Relaxed structures from a DFT study of Si substituting for Al at the Σ5 (310)[001] symmetric tilt grain boundary in L12 Al3Sc

They can include metastable forms and reference structures, such as a clean host or a free molecule. Learned potentials proposed many of the starting structures, and made any amorphous part.

A slab (Al131Sc44Si), relaxed in r2SCAN with the first 24 atoms held:
176
Lattice="8.1732 0 0 4.0866 12.923 0 0 0 42.1" pbc="T T F"
Al 3.065 2.261 19.645
Al 7.152 2.261 19.645
Al 3.065 8.894 19.55
Al 7.152 8.894 19.55
Sc 5.108 10.706 20.662
Sc 9.195 10.706 20.662
Al 7.152 12.741 20.888
Al 11.238 12.741 20.888
Sc 5.108 3.992 20.997
Sc 9.195 3.992 20.997
Al 3.065 6.126 21.046
Al 7.152 6.126 21.046
Al 3.065 8.679 22.084
Al 7.152 8.679 22.084
Al 3.065 2.187 22.296
Al 7.152 2.187 22.296
Al 5.108 6.667 22.637
Al 9.195 6.667 22.637
Al 1.022 0.276 22.675
Al 5.108 0.276 22.675
Al 3.065 4.716 23.289
Al 7.152 4.716 23.289
Sc 7.152 11.261 23.374
Sc 11.238 11.261 23.374
Al 5.108 6.75 6.498
Al 9.195 6.751 6.495
Sc 3.065 8.951 6.649
Sc 7.15 8.951 6.648
Al 5.105 4.3 7.476
Al 9.191 4.301 7.476
Al 5.11 10.807 7.561
Al 9.197 10.804 7.562
Al 7.154 12.478 8.049
Al 11.239 12.477 8.048
Al 3.065 6.315 8.17
Al 7.154 6.315 8.17
Sc 1.024 1.638 8.608
Sc 5.111 1.639 8.608
Al 5.105 8.257 8.777
Al 9.192 8.256 8.776
Al 3.063 3.64 9.278
Al 7.15 3.64 9.278
Al 7.153 10.037 9.414
Al 11.24 10.037 9.414
Al 5.109 11.981 10.047
Al 9.196 11.981 10.047
Sc 5.109 5.611 10.135
Sc 9.195 5.611 10.135
Al 3.066 1.012 10.601
Al 7.152 1.012 10.601
Al 3.067 7.519 10.753
Al 7.153 7.519 10.753
Al 1.024 2.969 11.286
Al 5.111 2.969 11.286
Sc 5.109 9.42 11.468
Sc 9.196 9.42 11.468
Al 3.066 4.885 12.009
Al 7.153 4.885 12.009
Al 7.153 11.374 11.992
Al 11.24 11.374 11.992
Sc 1.023 0.382 12.596
Sc 5.11 0.382 12.596
Al 5.11 6.838 12.707
Al 9.196 6.838 12.707
Al 3.066 2.324 13.254
Al 7.153 2.324 13.254
Al 3.065 8.787 13.364
Al 7.151 8.787 13.364
Sc 5.11 4.253 13.965
Sc 9.196 4.253 13.965
Al 5.11 10.739 13.975
Al 9.197 10.739 13.975
Al 3.067 6.196 14.623
Al 7.153 6.196 14.623
Al 7.153 12.67 14.571
Al 11.24 12.67 14.571
Al 1.022 1.68 15.209
Al 5.109 1.68 15.209
Sc 5.109 8.145 15.291
Sc 9.196 8.145 15.291
Al 3.066 3.628 15.897
Al 7.153 3.627 15.897
Al 7.152 10.089 15.929
Al 11.239 10.089 15.929
Sc 5.109 12.041 16.53
Sc 9.196 12.041 16.53
Al 5.109 5.564 16.608
Al 9.196 5.564 16.607
Al 3.065 1.031 17.149
Al 7.152 1.031 17.149
Al 3.065 7.459 17.228
Al 7.152 7.459 17.228
Sc 1.022 2.965 17.763
Sc 5.109 2.965 17.763
Al 5.109 9.494 17.878
Al 9.195 9.494 17.878
Al 7.153 11.413 18.507
Al 11.239 11.413 18.508
Al 3.066 4.864 18.621
Al 7.152 4.864 18.621
Al 1.022 0.452 19.176
Al 5.109 0.453 19.177
Sc 5.109 6.909 19.227
Sc 9.195 6.908 19.226
Al 1.021 2.922 23.93
Al 5.107 2.92 23.93
Al 5.109 9.309 23.863
Al 9.196 9.309 23.862
Sc 3.065 7.356 24.643
Sc 7.151 7.356 24.643
Al 3.064 0.916 24.686
Al 7.152 0.915 24.686
Al 5.108 5.43 25.281
Al 9.195 5.43 25.283
Al 5.109 11.907 25.281
Al 9.196 11.905 25.282
Al 7.153 9.949 25.919
Al 11.238 9.949 25.919
Sc 3.065 3.515 25.957
Sc 7.149 3.516 25.957
Al 1.021 1.563 26.587
Al 5.108 1.563 26.587
Al 5.109 8.016 26.573
Al 9.195 8.015 26.571
Al 3.063 6.082 27.24
Al 7.151 6.081 27.24
Sc 7.151 12.541 27.225
Sc 11.24 12.541 27.226
Al 5.107 4.146 27.899
Al 9.194 4.142 27.895
Al 5.108 10.602 27.877
Al 9.195 10.602 27.871
Al 3.064 2.206 28.544
Al 7.15 2.206 28.545
Sc 3.063 8.66 28.53
Sc 7.153 8.66 28.53
Al 1.022 0.273 29.179
Al 5.109 0.276 29.177
Al 5.108 6.732 29.172
Al 9.195 6.723 29.159
Al 7.151 11.249 29.827
Al 11.24 11.249 29.827
Sc 3.067 4.791 29.85
Sc 7.148 4.791 29.851
Al 1.022 2.85 30.495
Al 5.109 2.857 30.501
Al 5.108 9.315 30.474
Al 9.195 9.304 30.453
Sc 3.064 0.917 31.121
Sc 7.153 0.917 31.121
Al 3.067 7.377 31.135
Al 7.148 7.377 31.134
Al 5.109 5.44 31.835
Al 9.195 5.417 31.776
Al 5.109 11.89 31.763
Al 9.195 11.912 31.756
Sc 7.196 9.931 32.395
Sc 11.196 9.931 32.396
Al 3.075 3.502 32.472
Al 7.139 3.503 32.473
Si 9.193 8.037 33.042
Al 1.022 1.539 33.113
Al 5.108 1.552 33.115
Al 5.107 8.042 33.072
Sc 2.978 6.174 33.73
Sc 7.238 6.176 33.73
Al 7.149 12.48 33.854
Al 11.243 12.48 33.855
Al 9.194 4.13 34.277
Al 5.107 4.176 34.306
Al 5.111 10.713 34.263
Al 9.198 10.75 34.276
Sc 3.062 2.212 35.074
Sc 7.153 2.211 35.074
Al 1.021 0.223 35.59
Al 5.106 0.244 35.589

A slab (Al131Sc44Si), relaxed in r2SCAN with the first 24 atoms held:
176
Lattice="8.1732 0 0 4.0866 12.923 0 0 0 42.1" pbc="T T F"
Al 3.065 2.261 19.645
Al 7.152 2.261 19.645
Al 3.065 8.894 19.55
Al 7.152 8.894 19.55
Sc 5.108 10.706 20.662
Sc 9.195 10.706 20.662
Al 7.152 12.741 20.888
Al 11.238 12.741 20.888
Sc 5.108 3.992 20.997
Sc 9.195 3.992 20.997
Al 3.065 6.126 21.046
Al 7.152 6.126 21.046
Al 3.065 8.679 22.084
Al 7.152 8.679 22.084
Al 3.065 2.187 22.296
Al 7.152 2.187 22.296
Al 5.108 6.667 22.637
Al 9.195 6.667 22.637
Al 1.022 0.276 22.675
Al 5.108 0.276 22.675
Al 3.065 4.716 23.289
Al 7.152 4.716 23.289
Sc 7.152 11.261 23.374
Sc 11.238 11.261 23.374
Al 5.107 6.744 6.474
Sc 2.992 8.879 6.659
Sc 7.222 8.879 6.659
Si 9.193 6.753 6.784
Al 9.191 4.306 7.442
Al 5.103 4.291 7.465
Al 5.11 10.747 7.542
Al 9.197 10.84 7.495
Al 7.134 12.477 8.041
Al 11.256 12.477 8.043
Al 3.109 6.297 8.18
Al 7.108 6.299 8.181
Sc 5.111 1.629 8.599
Sc 1.026 1.658 8.593
Al 5.104 8.25 8.779
Al 9.193 8.32 8.839
Al 3.069 3.639 9.274
Al 7.144 3.639 9.273
Al 7.151 10.037 9.409
Al 11.24 10.037 9.408
Al 5.109 11.976 10.028
Al 9.196 11.962 10.03
Sc 9.195 5.617 10.123
Sc 5.108 5.608 10.151
Al 3.064 1.007 10.587
Al 7.154 1.006 10.587
Al 3.069 7.524 10.758
Al 7.15 7.524 10.759
Al 1.023 2.972 11.273
Al 5.111 2.964 11.281
Sc 5.11 9.419 11.466
Sc 9.197 9.421 11.486
Al 3.062 4.884 12.011
Al 7.157 4.884 12.01
Al 7.151 11.373 11.99
Al 11.242 11.373 11.99
Sc 1.023 0.383 12.584
Sc 5.11 0.379 12.587
Al 5.11 6.837 12.712
Al 9.196 6.834 12.707
Al 3.067 2.323 13.248
Al 7.153 2.323 13.248
Al 3.068 8.787 13.368
Al 7.149 8.787 13.368
Sc 5.109 4.25 13.963
Sc 9.196 4.25 13.964
Al 5.111 10.741 13.973
Al 9.197 10.741 13.979
Al 3.066 6.195 14.623
Al 7.154 6.195 14.623
Al 7.153 12.669 14.567
Al 11.24 12.67 14.567
Al 1.023 1.678 15.204
Al 5.109 1.678 15.205
Sc 5.109 8.145 15.293
Sc 9.196 8.146 15.292
Al 3.066 3.625 15.895
Al 7.152 3.626 15.895
Al 7.152 10.09 15.93
Al 11.239 10.09 15.93
Sc 5.109 12.041 16.53
Sc 9.196 12.041 16.53
Al 5.109 5.563 16.607
Al 9.196 5.563 16.606
Al 3.065 1.031 17.147
Al 7.152 1.031 17.147
Al 3.065 7.459 17.228
Al 7.152 7.459 17.228
Sc 1.022 2.963 17.761
Sc 5.109 2.964 17.762
Al 5.109 9.495 17.878
Al 9.196 9.494 17.878
Al 7.153 11.413 18.507
Al 11.24 11.413 18.507
Al 3.066 4.864 18.62
Al 7.152 4.864 18.62
Al 1.022 0.452 19.176
Al 5.109 0.453 19.176
Sc 5.109 6.909 19.226
Sc 9.195 6.908 19.225
Al 1.021 2.923 23.93
Al 5.107 2.923 23.929
Al 5.109 9.308 23.864
Al 9.196 9.308 23.864
Sc 3.065 7.354 24.645
Sc 7.151 7.354 24.644
Al 3.064 0.916 24.686
Al 7.151 0.916 24.686
Al 5.108 5.43 25.288
Al 9.194 5.43 25.288
Al 5.109 11.904 25.281
Al 9.196 11.904 25.281
Al 7.152 9.946 25.92
Al 11.239 9.946 25.92
Sc 3.063 3.516 25.959
Sc 7.15 3.516 25.958
Al 1.021 1.565 26.587
Al 5.107 1.565 26.587
Al 5.108 8.013 26.576
Al 9.195 8.013 26.576
Al 3.064 6.08 27.249
Al 7.15 6.08 27.249
Sc 7.152 12.542 27.222
Sc 11.239 12.542 27.222
Al 5.107 4.147 27.904
Al 9.194 4.147 27.904
Al 5.108 10.598 27.87
Al 9.194 10.598 27.87
Al 3.064 2.209 28.545
Al 7.15 2.209 28.545
Sc 3.065 8.656 28.534
Sc 7.152 8.656 28.534
Al 1.022 0.278 29.17
Al 5.109 0.278 29.17
Al 5.108 6.728 29.182
Al 9.194 6.728 29.182
Al 7.152 11.252 29.814
Al 11.239 11.252 29.814
Sc 3.064 4.792 29.868
Sc 7.151 4.792 29.868
Al 1.022 2.851 30.5
Al 5.109 2.851 30.5
Al 5.108 9.303 30.471
Al 9.195 9.303 30.471
Sc 3.065 0.909 31.116
Sc 7.152 0.909 31.116
Al 3.064 7.378 31.183
Al 7.151 7.378 31.183
Al 5.109 11.909 31.745
Al 9.195 11.909 31.745
Al 5.108 5.423 31.836
Al 9.195 5.423 31.836
Sc 7.152 9.976 32.37
Sc 11.239 9.976 32.37
Al 3.064 3.473 32.48
Al 7.151 3.473 32.48
Al 1.022 1.522 33.119
Al 5.108 1.522 33.119
Al 5.107 8.036 33.091
Al 9.194 8.036 33.091
Sc 3.064 6.078 33.782
Sc 7.151 6.078 33.782
Al 7.152 12.479 33.858
Al 11.238 12.479 33.858
Al 5.108 4.104 34.299
Al 9.194 4.104 34.299
Al 5.11 10.727 34.256
Al 9.197 10.727 34.257
Sc 3.064 2.19 35.087
Sc 7.151 2.19 35.087
Al 1.02 0.214 35.595
Al 5.106 0.214 35.595

A slab (Al131Sc44Si), relaxed in r2SCAN with the first 24 atoms held:
176
Lattice="8.1732 0 0 4.0866 12.923 0 0 0 42.1" pbc="T T F"
Al 3.065 2.261 19.645
Al 7.152 2.261 19.645
Al 3.065 8.894 19.55
Al 7.152 8.894 19.55
Sc 5.108 10.706 20.662
Sc 9.195 10.706 20.662
Al 7.152 12.741 20.888
Al 11.238 12.741 20.888
Sc 5.108 3.992 20.997
Sc 9.195 3.992 20.997
Al 3.065 6.126 21.046
Al 7.152 6.126 21.046
Al 3.065 8.679 22.084
Al 7.152 8.679 22.084
Al 3.065 2.187 22.296
Al 7.152 2.187 22.296
Al 5.108 6.667 22.637
Al 9.195 6.667 22.637
Al 1.022 0.276 22.675
Al 5.108 0.276 22.675
Al 3.065 4.716 23.289
Al 7.152 4.716 23.289
Sc 7.152 11.261 23.374
Sc 11.238 11.261 23.374
Al 5.108 6.75 6.494
Al 9.195 6.75 6.496
Sc 3.064 8.953 6.647
Sc 7.151 8.953 6.647
Al 5.105 4.301 7.477
Al 9.191 4.301 7.476
Al 5.11 10.806 7.562
Al 9.197 10.81 7.56
Al 7.152 12.478 8.049
Al 11.24 12.478 8.049
Al 3.067 6.317 8.169
Al 7.152 6.317 8.17
Sc 1.024 1.638 8.608
Sc 5.111 1.638 8.607
Al 5.105 8.257 8.775
Al 9.192 8.258 8.775
Al 3.063 3.64 9.278
Al 7.15 3.64 9.278
Al 7.153 10.037 9.413
Al 11.239 10.037 9.413
Al 5.109 11.981 10.047
Al 9.196 11.981 10.047
Sc 5.109 5.612 10.135
Sc 9.195 5.612 10.135
Al 3.066 1.012 10.6
Al 7.152 1.012 10.6
Al 3.067 7.519 10.753
Al 7.153 7.519 10.753
Al 1.024 2.969 11.286
Al 5.111 2.969 11.285
Sc 5.109 9.42 11.468
Sc 9.196 9.42 11.468
Al 3.066 4.885 12.009
Al 7.153 4.885 12.009
Al 7.153 11.374 11.992
Al 11.24 11.374 11.992
Sc 1.023 0.383 12.596
Sc 5.11 0.383 12.596
Al 5.11 6.838 12.707
Al 9.196 6.838 12.707
Al 3.066 2.325 13.254
Al 7.153 2.325 13.254
Al 3.065 8.787 13.364
Al 7.151 8.787 13.364
Sc 5.11 4.253 13.965
Sc 9.196 4.253 13.965
Al 5.11 10.739 13.975
Al 9.197 10.739 13.975
Al 3.067 6.196 14.623
Al 7.153 6.196 14.623
Al 7.153 12.67 14.571
Al 11.24 12.67 14.571
Al 1.022 1.68 15.209
Al 5.109 1.68 15.209
Sc 5.109 8.145 15.291
Sc 9.196 8.145 15.291
Al 3.066 3.628 15.897
Al 7.153 3.628 15.897
Al 7.153 10.089 15.929
Al 11.239 10.089 15.929
Sc 5.109 12.041 16.531
Sc 9.196 12.041 16.53
Al 5.109 5.564 16.607
Al 9.196 5.565 16.607
Al 3.065 1.032 17.149
Al 7.152 1.032 17.149
Al 3.065 7.459 17.228
Al 7.152 7.459 17.228
Sc 1.022 2.965 17.763
Sc 5.109 2.965 17.763
Al 5.109 9.494 17.878
Al 9.196 9.494 17.878
Al 7.153 11.413 18.507
Al 11.239 11.413 18.507
Al 3.066 4.865 18.621
Al 7.152 4.865 18.621
Al 1.022 0.453 19.177
Al 5.109 0.453 19.176
Sc 5.109 6.909 19.226
Sc 9.195 6.909 19.226
Al 1.021 2.924 23.927
Al 5.107 2.922 23.928
Al 5.109 9.309 23.863
Al 9.196 9.308 23.864
Sc 3.065 7.355 24.644
Sc 7.151 7.355 24.644
Al 3.064 0.914 24.686
Al 7.151 0.914 24.686
Al 5.108 5.431 25.285
Al 9.194 5.431 25.286
Al 5.109 11.902 25.282
Al 9.196 11.902 25.283
Al 7.152 9.945 25.922
Al 11.239 9.945 25.921
Sc 3.064 3.516 25.954
Sc 7.15 3.516 25.954
Al 1.021 1.564 26.584
Al 5.107 1.564 26.583
Al 5.109 8.015 26.578
Al 9.195 8.01 26.577
Al 3.062 6.082 27.244
Al 7.153 6.082 27.245
Sc 7.151 12.538 27.224
Sc 11.239 12.537 27.224
Al 5.107 4.147 27.897
Al 9.194 4.147 27.895
Al 5.108 10.596 27.877
Al 9.195 10.594 27.875
Al 3.063 2.211 28.535
Al 7.151 2.211 28.535
Sc 3.066 8.654 28.536
Sc 7.15 8.654 28.537
Al 1.022 0.273 29.165
Al 5.109 0.285 29.161
Al 5.108 6.73 29.185
Al 9.195 6.726 29.18
Al 7.154 11.244 29.826
Al 11.237 11.244 29.826
Sc 3.067 4.793 29.855
Sc 7.149 4.793 29.855
Al 1.022 2.856 30.488
Al 5.109 2.853 30.491
Al 5.108 9.303 30.502
Al 9.195 9.293 30.479
Sc 3.06 0.915 31.099
Sc 7.157 0.916 31.099
Al 3.063 7.376 31.189
Al 7.153 7.376 31.188
Al 5.109 11.895 31.744
Al 9.196 11.937 31.746
Al 5.109 5.421 31.833
Al 9.196 5.417 31.822
Sc 7.2 9.975 32.413
Sc 11.192 9.975 32.415
Al 3.066 3.473 32.466
Al 7.148 3.474 32.466
Al 1.021 1.527 33.099
Al 5.108 1.529 33.09
Al 5.107 8.043 33.105
Al 9.194 7.984 33.111
Sc 3.06 6.07 33.778
Sc 7.156 6.071 33.778
Al 7.162 12.486 33.818
Al 11.23 12.487 33.818
Al 5.113 10.72 34.244
Si 9.198 10.853 34.151
Al 5.108 4.09 34.293
Al 9.194 4.093 34.288
Sc 3.067 2.167 35.066
Sc 7.149 2.169 35.066
Al 5.108 0.157 35.543
Al 1.02 0.191 35.584
